Relaxed structures: amorphous SiO2/HfO2 with an oxide layer of 75% Ag and 25% Ge

Each slab has the added oxide between SiO2 below and HfO2 above. Learned potentials melted, quenched and relaxed it. DFT then relaxed only its middle, for up to 12 steps.

A slab (Ag6Ge2Hf24O103Si24), relaxed in r2SCAN:
159
Lattice="10.5 0 0 0 10.5 0 0 0 29" pbc="T T F"
O 7.592 0.254 5.464
O 5.003 0.852 5.454
O 8.409 8.034 5.469
O 2.281 0.068 5.74
O 10.147 10.115 5.69
O 7.334 5.437 5.841
O 4.732 4.597 5.904
O 6.743 2.852 6.009
Si 8.635 9.6 5.991
Si 6.46 1.243 6.124
O 3.147 2.494 6.207
O 2.041 4.934 6.177
Si 3.574 0.929 6.252
O 9.927 5.965 6.274
Si 8.407 6.592 6.299
Si 6.264 4.363 6.459
Si 3.355 4.049 6.592
Si 0.918 10.482 6.638
Si 0.693 5.272 7.045
O 0.814 1.424 7.361
O 8.428 9.501 7.6
O 3.861 0.274 7.728
O 6.341 0.931 7.716
O 0.218 3.897 7.71
O 7.872 6.981 7.791
O 0.94 9.397 7.842
O 5.873 8.886 7.907
O 6.105 4.55 8.091
O 3.555 4.084 8.218
O 1.153 6.205 8.273
Si 7.405 8.448 8.296
Si 5.293 10.36 8.369
Si 0.314 2.493 8.451
O 9.287 2.164 8.844
Si 4.897 4.13 9.131
Ag 8.26 4.797 9.405
Si 0.668 9.557 9.476
O 5.625 2.756 9.754
Si 0.749 6.626 9.807
O 0.092 8.094 9.793
O 7.509 8.313 9.889
O 5.332 10.382 9.946
O 0.702 2.324 10.061
O 9.967 10.49 10.11
O 2.036 10.055 10.196
Si 9.655 1.563 10.28
O 4.66 5.09 10.375
O 10.06 5.718 10.559
O 2.042 6.705 10.747
O 8.28 1.963 11.032
Si 6.723 2.561 11.024
O 6.905 4.148 11.396
Si 7.179 7.922 11.438
O 6.116 6.721 11.599
Si 5.472 10.446 11.559
Si 5.622 5.193 11.721
Si 2.375 10.216 11.809
O 5.989 1.443 11.932
O 6.494 9.276 12.037
O 8.525 7.312 12.092
O 3.973 10.323 12.119
Si 9.638 6.126 12.184
Si 1.954 7.207 12.343
O 1.618 1.005 12.41
O 1.908 8.816 12.417
O 0.465 6.749 12.805
O 9.191 4.817 12.976
O 5.022 4.629 13.058
O 3.142 6.483 13.078
Si 1.555 1.876 13.836
O 8.267 2.484 13.803
O 0.308 2.914 13.808
O 2.914 2.797 13.909
Si 9.375 3.644 14.157
Hf 3.281 4.805 14.207
O 9.48 10.071 14.279
Ag 4.77 1.581 14.443
O 6.657 0.454 14.617
Ge 8.351 0.876 14.65
O 1.537 0.788 14.999
O 1.492 5.301 14.987
O 1.797 8.216 15.106
Ag 6.236 3.62 15.646
O 9.077 4.312 15.598
Hf 0.499 9.69 15.664
O 4.226 4.98 15.876
Ge 1.235 6.757 15.891
O 9.172 1.398 16.092
Ag 5.634 9.915 16.224
O 10.166 7.534 16.267
Ag 3.504 1.02 17.046
O 2.007 9.878 17.274
O 2.159 6.317 17.398
O 4.71 2.804 17.477
O 2.091 3.007 17.481
O 7.534 6.353 17.529
O 10.024 9.813 17.484
O 7.39 2.788 17.592
Hf 8.683 4.502 17.626
Hf 3.468 4.396 17.688
Ag 3.71 8.683 17.669
O 7.566 9.726 17.695
Hf 8.955 7.967 17.946
Hf 8.877 1.13 18.031
O 9.878 3.056 18.311
O 9.976 5.865 18.354
O 5.304 7.993 18.784
O 5.053 4.716 19.008
O 5.177 0.879 19.12
Hf 6.038 2.729 19.081
Hf 1.112 9.832 19.113
Hf 1.153 2.622 19.179
Hf 6.378 6.287 19.192
Hf 1.168 6.474 19.226
Hf 6.267 9.773 19.229
O 10.401 8.136 19.317
O 10.386 0.932 19.358
O 2.352 1.022 19.645
O 2.189 4.589 19.558
O 7.61 4.572 19.569
O 2.379 8.092 19.648
O 7.602 1.105 19.65
O 7.705 7.97 19.678
O 1.211 2.804 21.282
O 6.46 2.807 21.293
O 1.208 6.308 21.286
O 6.456 6.309 21.299
O 1.207 9.799 21.282
O 6.454 9.802 21.295
O 3.74 2.803 21.483
O 8.987 2.805 21.487
O 3.738 6.303 21.48
O 8.985 6.305 21.487
O 3.736 9.8 21.488
O 8.983 9.8 21.491
Hf 2.626 1.051 21.765
Hf 7.875 1.052 21.777
Hf 2.624 4.552 21.765
Hf 7.872 4.553 21.78
Hf 2.621 8.051 21.768
Hf 7.869 8.053 21.781
Hf 5.21 2.801 22.877
Hf 10.465 2.801 22.87
Hf 5.204 6.302 22.88
Hf 10.459 6.301 22.873
Hf 5.208 9.8 22.88
Hf 10.463 9.799 22.872
O 1.258 1.049 23.236
O 6.505 1.054 23.248
O 1.258 4.548 23.239
O 1.258 8.054 23.246
O 4.062 1.053 23.299
O 9.318 1.053 23.3
O 6.504 4.55 23.254
O 4.061 4.555 23.297
O 9.317 4.555 23.301
O 4.061 8.049 23.299
O 9.315 8.049 23.304
O 6.504 8.057 23.26

A slab (Ag6Ge2Hf24O103Si24), relaxed in r2SCAN:
159
Lattice="10.5 0 0 0 10.5 0 0 0 29" pbc="T T F"
O 1.678 7.81 5.37
O 2.26 10.498 5.603
O 1.025 2.388 5.813
O 9.948 6.637 5.835
O 1.518 5.007 5.868
O 4.038 8.484 6.022
O 7.526 5.428 6.141
Si 2.509 8.99 6.128
Si 1.042 6.544 6.152
Si 2.102 1.363 6.478
O 3.497 2.172 6.468
O 5.747 3.474 6.543
O 5.216 6.1 6.503
O 5.687 0.768 6.628
Si 0.705 3.779 6.588
O 9.637 4.157 6.561
Si 9.001 5.64 6.69
Si 6.244 4.941 6.989
Si 4.938 7.596 7.031
Si 4.978 2.168 7.082
O 6.199 8.6 7.303
O 2.074 9.091 7.681
O 1.365 6.654 7.751
Si 6.011 10.142 7.769
O 1.629 1.094 8.027
O 0.963 3.523 8.19
O 8.922 6.267 8.182
O 7.383 0.137 8.437
O 4.189 7.248 8.399
O 9.574 1.588 8.486
O 6.573 4.87 8.596
O 4.911 2.234 8.726
Si 1.471 7.997 8.676
Si 0.591 2.062 8.83
O 4.709 10.22 8.795
O 10.448 8.305 9.103
Si 8.236 1.189 9.305
O 7.431 2.558 9.427
Si 9.271 7.207 9.482
Si 4.697 0.997 9.78
Si 7.098 4.042 9.89
Si 3.938 7.343 9.959
O 2.388 7.898 10.049
O 7.882 7.777 10.239
O 0.943 1.94 10.394
O 5.136 8.277 10.503
O 8.472 4.544 10.574
O 10.152 6.387 10.575
O 8.767 0.528 10.68
O 6.016 0.853 10.724
O 4.036 5.937 10.727
O 3.438 0.909 10.791
O 5.944 4.111 11.02
Si 6.553 7.947 11.223
Si 9.709 5.106 11.444
O 0.464 4.088 11.66
Si 5.148 5.319 11.757
Si 0.857 2.542 11.893
O 6.26 6.539 12.012
O 6.604 9.247 12.238
Si 6.231 0.37 12.253
Si 9.047 0.57 12.272
Ag 1.137 8.565 12.29
Si 3.29 0.94 12.422
O 10.165 1.716 12.635
O 2.369 2.37 12.648
O 9.497 9.614 12.797
O 7.573 1.022 12.914
O 9.263 5.568 12.909
O 4.852 0.893 12.961
O 4.358 4.726 13.002
O 2.462 10.305 13.183
O 1.212 6.472 13.571
Ag 8.272 7.978 13.864
Hf 3.011 4.099 14.354
Ge 10.321 5.36 14.351
O 0.966 4.025 14.494
Si 1.962 6.936 14.943
O 2.408 8.444 14.903
Ag 9.707 9.888 15.054
Ge 2.389 10.16 15.179
O 8.875 5.176 15.341
O 3.211 5.938 15.332
O 4.066 0.1 15.433
O 1.039 0.75 15.407
O 6.977 7.221 15.386
Ag 5.598 8.904 15.38
O 3.977 2.918 15.478
Ag 8.018 3.123 15.767
O 0.681 6.615 15.94
Ag 7.777 0.496 16.749
Hf 7.753 6.143 16.794
Hf 4.474 1.457 16.909
O 6.306 2.47 17.2
O 2.155 9.822 17.163
O 9.726 9.944 17.22
O 6.06 5.056 17.266
O 2.525 1.853 17.446
O 9.562 2.263 17.395
O 5.741 10.341 17.397
O 2.448 4.639 17.479
Hf 4.199 5.928 17.508
Hf 0.691 0.957 17.575
O 9.565 5.26 17.759
Hf 0.933 6.033 17.935
O 2.738 7.165 17.961
O 5.328 7.456 17.95
O 8.086 7.643 18.099
Hf 5.977 3.602 18.787
Hf 5.985 9.047 18.836
O 4.411 2.277 18.92
Hf 2.577 3.248 18.945
Hf 9.65 3.581 18.906
Hf 2.354 8.91 18.872
Hf 9.405 8.899 18.875
O 0.528 7.65 18.984
O 0.786 2.285 19.195
O 4.311 4.868 19.293
O 0.744 10.163 19.343
O 7.773 4.26 19.403
O 4.16 9.725 19.425
O 0.863 4.728 19.488
O 7.758 9.969 19.467
O 2.506 3.539 21.065
O 6.008 3.539 21.066
O 9.508 3.541 21.068
O 2.507 8.789 21.053
O 6.005 8.791 21.054
O 9.508 8.794 21.052
O 2.506 0.815 21.248
O 9.507 0.82 21.25
O 9.508 6.066 21.248
O 6.007 0.816 21.252
O 2.507 6.063 21.259
O 6.008 6.064 21.258
Hf 0.756 4.948 21.549
Hf 4.257 4.949 21.55
Hf 7.758 4.948 21.55
Hf 0.756 10.201 21.536
Hf 4.256 10.199 21.534
Hf 7.757 10.202 21.535
Hf 2.507 2.281 22.644
Hf 6.007 2.281 22.646
Hf 9.507 2.282 22.648
Hf 2.507 7.537 22.641
Hf 6.008 7.538 22.64
Hf 9.508 7.536 22.635
O 0.758 3.575 23.021
O 4.256 3.574 23.019
O 7.756 3.574 23.022
O 0.756 8.827 23.006
O 4.255 8.828 23.008
O 7.754 8.827 23.004
O 0.757 1.132 23.067
O 4.255 1.133 23.064
O 7.757 1.132 23.068
O 0.752 6.387 23.07
O 4.258 6.388 23.073
O 7.761 6.388 23.07

A slab (Ag6Ge2Hf24O103Si24), relaxed in r2SCAN:
159
Lattice="10.5 0 0 0 10.5 0 0 0 29" pbc="T T F"
O 5.72 2.302 5.448
O 0.426 2.668 5.383
O 3.056 2.138 5.505
O 8.345 2.953 5.535
O 6.562 4.777 6.013
Si 6.883 3.196 6.143
Si 9.728 3.36 6.243
Si 4.426 1.811 6.296
Si 1.737 2.535 6.338
O 4.343 6.039 6.338
O 10.031 4.957 6.368
O 3.531 8.483 6.416
O 1.696 6.511 6.517
O 4.562 0.267 6.672
Si 3.181 6.99 6.918
O 1.871 3.975 7.107
Si 5.746 5.693 7.062
Si 0.891 5.282 7.208
O 1.403 1.349 7.415
Si 4.098 9.515 7.539
O 6.633 6.939 7.55
O 4.299 2.592 7.719
O 6.863 2.815 7.738
O 9.836 2.84 7.798
O 9.449 0.381 8.272
Si 0.095 1.511 8.37
O 5.412 4.876 8.424
O 5.341 8.984 8.428
Si 5.512 3.273 8.538
O 3.284 7.019 8.552
O 7.892 8.933 8.6
O 0.522 5.616 8.747
O 2.936 9.624 8.69
Si 6.588 8.017 8.754
Si 8.715 10.011 9.45
Si 2.9 8.238 9.603
O 0.609 1.893 9.863
O 5.486 2.724 10.028
Si 0.112 4.902 10.107
O 6.486 7.267 10.15
O 1.415 8.006 10.185
O 9.683 9.182 10.414
O 7.914 0.484 10.499
O 9.251 4.41 10.547
O 3.859 8.279 10.916
O 1.423 4.923 11.039
Si 0.553 8.925 11.213
O 6.292 4.845 11.293
Si 0.772 1.396 11.4
O 1.289 10.373 11.379
Si 5.883 3.314 11.474
Si 6.63 6.399 11.494
Si 8.168 1.226 11.934
O 7.121 2.448 12.042
O 8.147 6.652 12.007
O 9.786 1.554 12.087
O 1.977 2.143 12.176
O 4.515 3.186 12.353
Si 3.989 7.626 12.408
O 5.467 6.936 12.508
Si 1.613 5.441 12.575
O 2.742 6.575 12.579
O 0.395 8.291 12.652
Si 3.116 2.874 13.081
O 0.105 5.687 13.147
O 7.803 0.292 13.248
Si 8.969 6.041 13.277
O 2.31 4.253 13.479
O 8.205 4.621 13.564
O 3.919 8.643 13.653
Ag 9.94 9.426 14.089
Ag 2.15 9.755 14.332
O 3.505 2.014 14.4
O 8.768 7.094 14.479
Ge 7.556 0.724 14.957
O 7.352 2.426 15.149
Ag 0.594 3.813 15.18
Ge 7.695 4.146 15.164
Ag 6.867 7.999 15.226
Ag 3.993 7.585 15.478
O 9.054 0.063 15.693
O 6.256 4.987 15.692
Ag 0.046 7.2 15.701
O 6.26 10.378 15.758
Si 3.182 1.968 16.01
O 9.193 4.484 16.026
O 2.142 0.687 16.157
O 2.506 3.398 16.352
O 4.342 1.581 17.13
O 3.986 6.514 17.306
O 0.612 6.198 17.564
O 0.587 8.888 17.559
O 7.472 8.903 17.618
Hf 5.908 5.188 17.68
O 7.723 6.288 17.665
Hf 9.246 10.02 17.68
O 7.465 3.784 17.832
O 4.006 9.329 17.764
Hf 5.87 10.319 17.823
O 0.554 3.787 17.892
Hf 2.353 4.957 17.876
O 4.229 4.113 17.975
Hf 9.291 4.932 18.024
Hf 2.102 10.243 17.966
O 7.845 0.895 18.111
O 0.158 0.807 18.347
Hf 4.066 7.7 19.115
O 2.485 1.285 19.188
Hf 4.152 2.52 19.162
Hf 0.596 7.529 19.192
Hf 7.572 7.599 19.2
O 5.69 1.215 19.298
Hf 0.716 2.447 19.288
Hf 7.401 2.457 19.283
O 5.75 6.529 19.257
O 2.395 6.457 19.358
O 9.399 6.389 19.517
O 5.845 9.018 19.611
O 9.305 8.977 19.571
O 9.291 3.431 19.66
O 2.358 3.76 19.663
O 2.237 8.976 19.658
O 5.847 3.723 19.768
O 0.573 2.553 21.345
O 4.075 2.554 21.342
O 7.582 2.551 21.346
O 0.572 7.805 21.335
O 4.074 7.806 21.335
O 7.578 7.801 21.337
O 0.571 5.079 21.537
O 4.072 5.078 21.538
O 7.575 5.078 21.538
O 0.572 10.332 21.529
O 4.076 10.332 21.531
O 7.575 10.329 21.526
Hf 2.32 3.964 21.828
Hf 5.823 3.966 21.829
Hf 9.323 3.961 21.832
Hf 2.322 9.217 21.815
Hf 5.824 9.215 21.819
Hf 9.324 9.211 21.815
Hf 0.572 1.296 22.925
Hf 4.075 1.3 22.924
Hf 7.576 1.294 22.924
Hf 0.571 6.553 22.921
Hf 4.071 6.554 22.922
Hf 7.574 6.551 22.924
O 5.828 0.15 23.347
O 9.322 0.145 23.345
O 2.323 0.15 23.344
O 2.325 2.591 23.299
O 5.822 2.592 23.299
O 9.324 2.588 23.307
O 2.32 7.845 23.288
O 5.819 7.846 23.294
O 9.323 7.843 23.293
O 2.32 5.404 23.352
O 5.823 5.406 23.351
O 9.321 5.402 23.355

A slab (Ag6Ge2Hf24O103Si24), relaxed in r2SCAN:
159
Lattice="10.5 0 0 0 10.5 0 0 0 29" pbc="T T F"
O 8.34 2.939 5.25
O 9.342 5.638 5.489
O 2.795 9.296 5.68
O 4.373 0.968 5.838
O 0.444 3.66 5.848
O 0.24 7.899 5.813
Si 9.357 4.074 5.936
O 2.63 5.498 5.954
O 7.881 7.636 6.21
O 5.598 9.187 6.26
O 5.832 3.13 6.378
Si 9.432 7.019 6.357
Si 4.148 9.952 6.385
O 2.979 3.093 6.454
O 5.072 6.774 6.547
Si 1.805 4.212 6.579
Si 1.552 8.604 6.553
Si 4.413 2.364 6.686
Si 7.42 2.819 6.658
Si 6.339 7.835 6.824
Si 3.541 6.37 7.002
O 8.438 3.956 7.334
O 2.469 7.542 7.417
O 0.802 9.751 7.416
O 7.462 1.465 7.591
O 9.897 6.681 7.897
O 1.189 4.68 8.036
O 3.784 10.035 7.978
O 4.423 2.023 8.274
O 3.766 5.393 8.277
O 6.7 7.83 8.402
O 9.77 1.144 8.642
Si 0.62 0.262 8.655
O 1.883 1.278 8.656
Si 3.447 0.871 8.839
Si 0.252 5.694 8.897
Si 8.202 1.289 9.046
O 6.976 5.367 9.493
O 8.05 2.805 9.691
O 1.619 6.332 9.75
Si 6.265 6.841 9.694
Si 3.237 5.835 9.756
O 9.66 4.993 9.853
O 0.574 9.822 9.983
O 7.626 0.217 10.064
Si 8.157 4.38 10.11
O 4.617 6.794 10.084
O 3.682 0.638 10.43
O 3.241 4.575 10.754
O 7.036 7.508 10.941
Si 0.398 10.015 11.582
Si 7.865 0.366 11.689
O 5.47 3.585 11.695
O 7.952 4.318 11.732
O 9.455 0.173 11.934
Si 3.129 0.881 11.951
O 1.544 0.539 12.062
Si 3.928 3.889 12.053
O 7.332 1.764 12.222
O 0.549 8.569 12.318
O 3.223 2.454 12.362
Si 6.889 3.306 12.431
Si 7.198 8.095 12.423
O 7.006 9.702 12.366
O 8.666 7.798 13.046
O 3.912 10.427 12.996
Ag 3.829 8.166 13.087
O 3.756 4.912 13.291
O 6.035 7.512 13.397
Si 10.17 8.083 13.633
Ag 2.049 5.934 13.759
O 6.674 3.527 13.999
O 0.245 6.729 14.331
Ag 4.84 0.6 14.712
O 10.307 9.285 14.707
Ag 4.628 4.785 15.229
Ag 2.28 1.144 15.303
O 8.152 1.286 15.293
Hf 6.703 7.518 15.332
O 8.147 6.321 15.494
O 7.533 9.208 15.452
O 9.02 3.844 15.646
Hf 7.207 2.906 15.774
Hf 9.111 10.281 16.004
O 0.302 1.327 16.113
Hf 9.892 5.818 16.233
O 5.6 1.432 16.395
Ag 1.788 9.156 16.529
Ge 10.231 2.923 16.62
O 0.815 4.291 16.58
O 5.303 7.62 16.668
O 5.972 4.239 16.773
O 0.134 7.576 17.14
O 9.063 2.53 17.889
O 8.921 9.732 17.89
O 9.045 5.686 17.985
O 3.747 9.64 18.097
Hf 5.058 0.836 18.266
O 3.783 2.522 18.434
O 4.367 5.902 18.541
Hf 5.306 4.03 18.629
Hf 5.161 7.94 18.608
Si 0.27 7.838 18.753
O 6.258 9.793 18.843
O 6.443 2.164 18.9
O 1.012 9.254 18.937
O 1.242 6.7 19.342
O 6.928 7.466 19.466
Hf 8.088 9.485 19.597
Hf 8.271 2.632 19.714
O 1.754 4.044 19.729
O 6.928 4.474 19.656
Hf 8.29 5.909 19.718
O 1.755 1.146 19.833
Hf 2.817 5.741 19.856
O 9.501 7.84 19.912
Hf 2.675 9.855 19.861
Ge 2.71 2.607 19.96
O 8.892 0.753 20.238
O 3.852 7.886 20.213
O 4.25 0.682 20.273
O 9.38 4.232 20.329
O 4.164 4.099 20.375
O 2.935 2.507 21.911
O 8.187 2.507 21.901
O 2.937 6.006 21.912
O 8.188 6.007 21.901
O 2.935 9.509 21.912
O 8.186 9.508 21.902
O 0.214 2.504 22.101
O 5.461 2.503 22.106
O 0.215 6.005 22.099
O 5.462 6.002 22.105
O 0.213 9.503 22.103
O 5.461 9.503 22.106
Hf 4.348 0.753 22.398
Hf 9.6 0.753 22.386
Hf 4.348 4.253 22.398
Hf 9.6 4.254 22.386
Hf 4.349 7.753 22.396
Hf 9.601 7.753 22.386
Hf 1.683 2.502 23.494
Hf 6.937 2.502 23.488
Hf 1.683 6.002 23.493
Hf 6.937 6.002 23.487
Hf 1.683 9.502 23.494
Hf 6.937 9.502 23.488
O 0.537 0.753 23.914
O 2.978 0.756 23.87
O 5.791 0.752 23.919
O 8.23 0.755 23.858
O 0.536 4.254 23.915
O 2.977 4.253 23.869
O 5.79 4.253 23.919
O 8.23 4.255 23.856
O 0.536 7.752 23.916
O 2.978 7.755 23.868
O 5.79 7.752 23.919
O 8.229 7.754 23.856

A slab (Ag6Ge2Hf24O103Si24), relaxed in r2SCAN:
159
Lattice="10.5 0 0 0 10.5 0 0 0 29" pbc="T T F"
O 6.88 1.986 5.502
O 9.453 3.037 5.491
O 0.9 5.006 5.595
O 8.8 5.603 5.716
O 7.811 8.13 5.737
O 8.746 0.333 5.875
O 3.539 5.602 5.893
O 6.226 5.941 5.995
Si 8.409 1.913 6.078
Si 9.922 4.499 6.112
O 1.839 7.519 6.106
O 4.389 0.881 6.154
O 4.967 3.49 6.201
Si 7.684 6.596 6.338
Si 5.539 1.998 6.425
Si 2.026 5.938 6.359
O 10.185 8.838 6.424
O 2.057 10.131 6.406
Si 4.941 5.082 6.511
Si 8.664 9.329 6.485
Si 1.22 8.806 6.848
Si 3.386 0.126 7.196
O 8.416 2.32 7.649
O 10.035 4.465 7.74
O 3.985 9.291 7.881
O 5.978 1.661 7.97
O 1.813 5.718 7.96
O 7.998 6.759 7.953
O 8.048 9.364 8.005
O 4.933 5.23 8.115
O 3.024 1.074 8.439
O 1.68 3.224 8.538
O 1.264 8.725 8.47
Si 0.859 4.606 8.654
O 5.887 7.891 8.664
Si 7.259 2.281 8.764
Si 7.469 8.053 8.805
Si 4.512 8.521 9.183
Si 2.856 2.407 9.282
O 6.832 3.734 9.31
O 4.249 3.162 9.407
Si 5.331 4.334 9.375
O 3.6 7.341 9.829
O 10.058 10.443 9.766
O 7.733 1.274 9.908
Si 0.765 9.346 9.898
O 0.672 5.068 10.197
O 7.523 8.127 10.446
O 5.145 9.399 10.462
Si 9.121 0.936 10.645
O 2.04 10.069 10.582
O 5.194 5.245 10.666
O 2.526 2.076 10.82
O 9.953 2.335 10.909
O 0.263 8.245 10.961
Si 4.155 6.409 11.063
Si 6.189 8.504 11.4
Si 2.301 0.722 11.674
Si 1.298 5.22 11.684
O 2.873 5.641 11.697
O 5.143 7.34 11.962
O 8.738 0.422 12.127
Si 0.112 2.478 12.393
O 1.024 3.816 12.466
O 1.044 1.15 12.637
O 0.581 6.343 12.593
Si 0.503 8.009 12.57
O 3.482 0.362 12.69
Ag 5.197 1.533 12.702
O 6.858 9.081 12.725
O 6.998 2.423 12.872
O 1.88 8.694 13.069
Si 8.132 1.423 13.304
O 9.488 2.401 13.576
O 9.796 8.339 13.572
Ge 6.77 9.396 14.437
Hf 3.165 9.626 14.388
Ag 8.891 6.551 14.49
O 7.697 0.418 14.561
O 5.073 9.534 14.729
Ag 1.955 2.592 14.841
Ag 1.302 6.357 14.985
O 0.548 4.227 15.278
Ag 10.133 9.524 15.366
O 8.202 4.681 15.499
O 2.698 0.659 15.604
O 2.658 8.137 15.644
O 7.481 8.299 15.582
Ge 9.578 3.611 15.895
O 9.108 1.965 16.165
Ag 2.333 4.853 17.199
Hf 7.441 4.943 17.348
O 6.151 6.506 17.323
O 6.633 2.991 17.425
O 0.785 6.746 17.355
O 8.842 9.925 17.376
O 0.941 9.968 17.395
O 6.362 10.169 17.427
Hf 7.821 1.212 17.511
O 1.402 2.729 17.486
Hf 2.367 0.971 17.586
Hf 2.167 8.212 17.558
Hf 7.553 8.302 17.672
O 9.332 3.996 17.768
O 8.614 6.498 17.828
O 3.43 9.736 18.174
O 4.087 1.581 18.52
O 4.169 4.559 18.532
O 3.406 7.128 18.587
O 9.183 1.408 18.982
Hf 0.123 2.971 18.975
Hf 5.339 3.056 18.998
Hf 5.064 6.346 19.001
Hf 10.262 6.65 19.014
Hf 10.172 10.016 19.01
Hf 5.156 10.21 18.982
O 6.153 8.312 19.336
O 8.984 8.377 19.289
O 1.215 1.145 19.48
O 6.487 1.271 19.492
O 0.81 4.83 19.52
O 6.606 4.783 19.452
O 1.033 8.309 19.468
O 5.218 3.03 21.135
O 10.467 3.026 21.126
O 5.218 6.531 21.134
O 10.466 6.529 21.127
O 5.219 10.033 21.134
O 10.468 10.03 21.131
O 2.498 3.032 21.322
O 7.747 3.033 21.328
O 2.497 6.53 21.326
O 7.747 6.534 21.334
O 2.499 10.029 21.325
O 7.748 10.035 21.329
Hf 1.383 1.28 21.607
Hf 6.633 1.283 21.617
Hf 1.385 4.779 21.608
Hf 6.635 4.783 21.619
Hf 1.385 8.28 21.61
Hf 6.636 8.284 21.616
Hf 3.969 3.03 22.717
Hf 9.223 3.03 22.715
Hf 3.971 6.529 22.718
Hf 9.225 6.53 22.718
Hf 3.971 10.03 22.717
Hf 9.222 10.032 22.717
O 0.021 1.281 23.087
O 2.826 1.283 23.133
O 5.269 1.28 23.094
O 8.078 1.284 23.142
O 0.021 4.778 23.083
O 2.826 4.78 23.139
O 5.269 4.782 23.093
O 8.079 4.781 23.144
O 0.021 8.275 23.086
O 2.827 8.281 23.14
O 5.269 8.28 23.09
O 8.079 8.287 23.144

A slab (Ag6Ge2Hf24O103Si24), relaxed in r2SCAN:
159
Lattice="10.5 0 0 0 10.5 0 0 0 29" pbc="T T F"
O 8.882 0.385 5.16
O 0.942 1.291 5.253
O 3.593 0.827 5.387
O 0.524 9.231 5.383
O 6.196 0.616 5.472
O 0.556 6.672 5.614
Si 10.387 0.167 5.74
O 2.601 3.229 5.895
Si 7.65 1.052 6.006
Si 2.325 1.642 5.996
O 7.774 2.646 5.953
O 9.667 4.363 6.111
O 2.803 8.039 6.119
Si 1.197 8.036 6.235
O 5.389 7.23 6.302
Si 4.857 0.524 6.371
O 7.023 5.058 6.376
Si 8.195 3.984 6.732
O 4.294 5.002 6.707
Si 0.125 5.529 6.681
Si 5.708 5.776 6.964
Si 4.173 8.086 6.98
Si 2.924 4.26 7.11
O 4.696 9.592 7.072
O 1.544 5.079 7.341
O 10.269 0.291 7.35
O 7.701 0.554 7.558
O 2.305 1.253 7.599
O 4.858 1.587 7.628
O 9.619 6.216 7.775
O 0.794 8.129 7.833
O 8.339 3.732 8.329
O 8.791 8.791 8.255
Si 8.999 10.402 8.26
Si 3.509 1.893 8.506
O 3.242 3.494 8.515
O 3.883 7.493 8.473
Si 9.894 7.629 8.511
O 5.988 5.991 8.551
Ag 10.178 2.769 9.184
Si 6.84 4.698 9.316
O 5.894 3.451 9.569
O 9.162 0.621 9.668
Ag 6.933 1.527 9.76
O 3.726 1.319 9.969
O 10.198 7.149 10.003
Si 3.752 7.863 10.104
O 2.155 7.931 10.474
O 7.429 5.354 10.63
O 4.24 9.303 10.705
Ag 0.469 0.741 10.816
O 4.639 6.787 10.918
Si 0.714 7.684 11.132
O 7.837 7.944 11.489
O 10.391 9.001 11.67
Hf 3.874 0.414 11.763
Ag 5.433 3.577 11.81
Hf 6.39 6.643 11.844
O 2.156 1.641 11.907
O 8.159 10.421 12.053
O 7.825 2.552 12.271
O 0.929 6.612 12.302
Si 8.814 8.939 12.275
O 5.713 0.994 12.419
O 9.623 4.698 12.454
Si 7.311 1.06 12.805
O 10.32 2.249 12.857
O 1.669 4.122 12.888
Si 9.067 3.285 13.033
Si 1.425 2.521 13.05
Si 0.526 5.288 13.096
O 6.262 5.115 13.269
O 3.057 10.288 13.616
O 5.948 7.547 13.672
O 8.988 8.538 13.803
O 7.759 0.973 14.352
O 1.892 1.981 14.488
O 8.757 3.51 14.603
Ag 5.02 9.425 14.589
O 0.352 5.555 14.665
Ge 6.222 6.16 14.727
Si 2.003 0.355 14.791
O 0.52 10.239 14.904
O 7.794 6.095 15.503
Hf 9.169 9.525 15.505
O 5.924 3.063 15.63
O 7.096 9.313 15.713
Hf 9.385 5.127 15.945
Hf 7.683 2.194 15.974
Ag 3.21 5.002 16.068
O 5.114 6.074 16.084
O 2.73 0.28 16.224
O 8.638 0.565 16.949
O 8.787 3.523 17.038
O 9.45 8.339 17.013
Si 5.251 2.774 17.113
O 3.666 2.59 17.192
O 4.67 9.492 17.327
O 6.179 1.387 17.381
O 1.655 4.446 17.413
Hf 6.588 9.721 17.493
Si 3.235 10.128 17.605
O 9.756 5.745 17.848
O 2.215 8.922 17.939
O 5.78 4.03 18.001
O 6.777 7.64 17.956
Hf 5.575 6.008 18.169
O 0.159 2.202 18.52
Hf 2.203 2.725 18.656
Hf 8.748 7.391 18.651
O 3.83 6.906 18.834
O 3.213 0.66 18.905
Hf 9.277 0.73 18.916
Hf 9.486 3.93 18.97
Hf 1.984 5.726 18.97
O 3.427 4.217 19.244
O 7.612 5.687 19.21
O 7.872 9.54 19.165
O 8.088 2.34 19.355
O 0.679 7.33 19.443
O 0.333 10.186 19.425
Ge 1.423 8.898 19.484
O 0.839 4.261 19.767
O 5.301 2.252 20.382
O 5.338 5.765 20.385
O 5.225 9.307 20.361
O 8.691 7.57 20.78
O 2.669 9.087 20.805
O 8.712 0.525 20.933
Hf 4.289 0.593 20.878
O 2.825 2.272 20.905
O 8.75 4.146 20.888
Hf 4.319 7.499 20.925
Hf 4.352 3.984 21.003
O 2.826 5.909 20.995
Hf 7.231 2.287 21.232
Hf 7.231 5.791 21.232
Hf 7.231 9.288 21.235
O 6.343 4.038 21.85
O 6.341 0.538 21.857
O 0.317 2.278 21.888
O 0.316 5.784 21.891
O 6.341 7.538 21.858
O 0.315 9.282 21.9
Hf 9.753 0.536 22.604
Hf 9.755 4.037 22.592
Hf 9.753 7.536 22.6
O 3.394 0.534 22.778
Hf 2.067 2.283 22.825
O 3.396 4.038 22.776
Hf 2.068 5.785 22.827
O 3.398 7.536 22.788
Hf 2.068 9.282 22.83
O 8.537 5.78 22.947
O 8.539 2.286 22.951
O 8.537 9.282 22.957
O 1.028 0.536 23.674
O 1.028 4.031 23.664
O 1.027 7.531 23.672
